Relaxed surfaces of IrO3 (P6322)

Miller indices refer to the conventional cell with roughly a = 4.7 Å, c = 4.4 Å. A slab's termination, or an adsorbate's site, needn't be the most stable one. Unless it was free, the lattice is the bulk crystal's, which may come from another functional.

A (10-10) slab (6 Ir and 18 O atoms), relaxed in r2SCAN:
24
Lattice="4.3383 0 0 0 4.7189 0 0 0 26.5802" pbc="T T F"
O 1.167 2.358 6.846
O 0.043 0.797 8.532
Ir 1.168 2.359 8.545
O 2.291 3.92 8.532
O 2.214 1.55 9.879
O 0.121 3.167 9.878
Ir 3.337 4.718 9.892
O 0.08 0.776 11.261
O 2.256 3.942 11.262
Ir 1.168 0 12.609
O 2.265 1.552 12.617
O 0.07 3.167 12.617
O 0.096 0.807 13.963
Ir 3.337 2.36 13.972
O 2.239 3.912 13.963
O 2.249 1.583 15.319
O 0.086 3.137 15.318
O 0.045 0.809 16.701
Ir 1.168 2.36 16.688
O 2.29 3.911 16.702
Ir 3.337 0.001 18.035
O 2.212 1.562 18.049
O 0.122 3.158 18.048
O 3.337 0.001 19.734

A (10-10) slab (6 Ir and 18 O atoms), relaxed in r2SCAN:
24
Lattice="4.3383 0 0 0 4.7189 0 0 0 25.2541" pbc="T T F"
O 2.261 1.077 6.364
O 4.246 3.642 6.364
Ir 3.254 0 7.254
O 0.042 0.803 8.452
O 2.127 3.916 8.452
Ir 1.085 0 9.948
O 2.182 1.553 9.896
O 4.326 3.166 9.896
O 4.337 0.797 11.278
Ir 3.254 2.359 11.264
O 2.171 3.922 11.278
O 2.169 1.591 12.627
O 0 3.128 12.627
O 0.002 0.797 13.976
Ir 1.085 2.359 13.99
O 2.167 3.922 13.976
Ir 3.254 0 15.306
O 2.156 1.553 15.358
O 0.013 3.166 15.358
O 4.296 0.803 16.802
O 2.211 3.916 16.802
Ir 1.085 0 18
O 2.077 1.077 18.89
O 0.092 3.642 18.89

A (10-11) slab (16 Ir and 48 O atoms), relaxed in r2SCAN:
64
Lattice="4.7189 0 0 0 11.9201 0 0 0 26.2189" pbc="T T F"
O 3.993 8.877 6.85
O 1.545 2.768 6.99
O 1.725 0.211 7.152
O 3.987 11.166 8.198
O 1.61 5.143 8.251
Ir 2.266 3.372 8.409
O 3.985 4.178 8.372
Ir 4.536 9.378 8.392
O 0.588 7.466 8.453
O 3.19 1.716 8.71
O 1.555 9.98 8.698
Ir 2.267 11.893 8.782
Ir 4.708 5.847 9.021
O 0.729 0.629 9.65
O 3.057 6.567 9.676
O 1.463 3.255 10.034
O 3.883 9.135 10.057
O 3.07 11.696 10.507
O 0.611 5.753 10.72
O 3.821 2.217 11.135
O 1.477 8.166 11.125
Ir 4.63 0.492 11.353
Ir 2.313 6.483 11.411
O 3.015 4.729 11.618
O 0.683 10.693 11.597
Ir 2.279 3.002 11.899
Ir 4.665 8.978 11.905
O 1.473 1.306 12.087
O 3.845 7.286 12.167
O 0.69 3.812 12.585
O 3.077 9.781 12.591
O 3.869 0.346 13.074
O 1.51 6.325 13.145
O 3.05 2.859 13.634
O 0.718 8.81 13.628
O 3.832 5.366 14.132
O 1.485 11.305 14.052
Ir 4.638 3.669 14.32
Ir 2.305 9.614 14.314
O 0.656 1.942 14.601
O 3.042 7.898 14.622
Ir 4.673 0.189 14.808
Ir 2.27 6.179 14.865
O 1.462 4.454 15.084
O 3.837 10.425 15.094
O 2.97 0.919 15.499
O 0.71 6.896 15.712
O 3.823 3.416 16.185
O 1.523 9.457 16.162
O 0.697 0.105 16.543
O 3.089 6.042 16.569
Ir 2.348 0.825 17.198
Ir 4.626 6.699 17.437
O 0.83 4.956 17.509
O 3.914 8.612 17.521
O 1.625 2.493 17.847
Ir 4.626 3.299 17.81
Ir 2.176 9.213 17.827
O 2.948 11.126 17.766
O 3.969 1.529 17.968
O 1.628 7.425 18.021
O 4.084 6.46 19.066
O 3.904 3.904 19.229
O 1.634 9.715 19.369

A (11-20) slab (10 Ir and 30 O atoms), relaxed in r2SCAN:
40
Lattice="4.3383 0 0 0 8.1735 0 0 0 25.3517" pbc="T T F"
O 0.895 2.401 6.611
O 3.443 5.772 6.611
O 0 0 7.191
Ir 1.064 1.38 7.966
Ir 3.274 6.794 7.966
O 2.169 0 8.657
O 2.218 2.703 8.761
O 2.12 5.471 8.761
O 0.033 1.374 9.542
O 0 4.087 9.508
O 4.305 6.8 9.542
Ir 3.258 2.733 10.322
Ir 1.081 5.44 10.322
O 2.171 1.367 11.108
O 2.169 4.087 11.111
O 2.168 6.806 11.108
O 0 0 11.903
O 4.337 2.706 11.878
O 0.002 5.467 11.878
Ir 1.085 1.366 12.676
Ir 3.254 6.807 12.676
O 2.169 0 13.449
O 2.171 2.706 13.473
O 2.167 5.467 13.473
O 4.337 1.367 14.244
O 0 4.087 14.241
O 0.002 6.806 14.244
Ir 3.25 2.733 15.029
Ir 1.089 5.44 15.029
O 2.136 1.374 15.81
O 2.169 4.087 15.844
O 2.202 6.8 15.81
O 4.289 2.703 16.591
O 0.049 5.471 16.591
O 0 0 16.695
Ir 1.105 1.38 17.385
Ir 3.233 6.794 17.385
O 2.169 0 18.161
O 1.274 2.401 18.741
O 3.064 5.772 18.741

A (10-12) slab (12 Ir and 36 O atoms), relaxed in r2SCAN:
48
Lattice="4.7189 0 0 0 9.2534 0 0 0 25.1942" pbc="T T F"
O 0.082 4.362 6.081
O 3.981 8.242 6.58
Ir 4.645 5.04 7.618
O 1.664 2.075 7.783
O 0.752 6.653 7.959
Ir 4.559 8.414 8.181
O 2.995 5.356 8.364
O 3.916 0.911 8.471
O 1.534 8.908 8.743
O 0.713 4.225 9.071
Ir 2.231 1.432 9.3
O 3.072 3.098 9.743
O 3.811 7.76 9.706
Ir 2.275 4.779 10.095
O 0.701 1.8 10.339
O 1.464 6.456 10.403
O 3.06 0.744 10.898
O 3.862 5.299 10.989
Ir 4.644 6.978 11.354
O 0.659 8.701 11.623
O 1.47 4.068 11.673
Ir 4.605 1.154 11.933
O 3.041 7.488 12.238
O 3.813 2.846 12.311
O 1.454 1.68 12.883
O 0.681 6.292 12.956
Ir 2.245 3.372 13.261
O 3.829 0.458 13.521
O 3.018 5.079 13.571
Ir 2.284 6.801 13.84
O 1.503 8.48 14.205
O 0.701 3.782 14.296
O 3.824 7.323 14.791
O 3.06 2.726 14.855
Ir 4.634 9 15.099
O 0.712 1.428 15.451
O 1.451 6.019 15.488
Ir 4.59 3.094 15.895
O 3.072 0.301 16.123
O 3.893 4.871 16.451
O 1.556 3.615 16.723
O 0.636 8.423 16.83
Ir 2.199 5.365 17.014
O 3.112 7.126 17.235
O 4.024 2.451 17.411
Ir 2.286 8.739 17.576
O 1.622 5.537 18.614
O 2.442 0.164 19.113
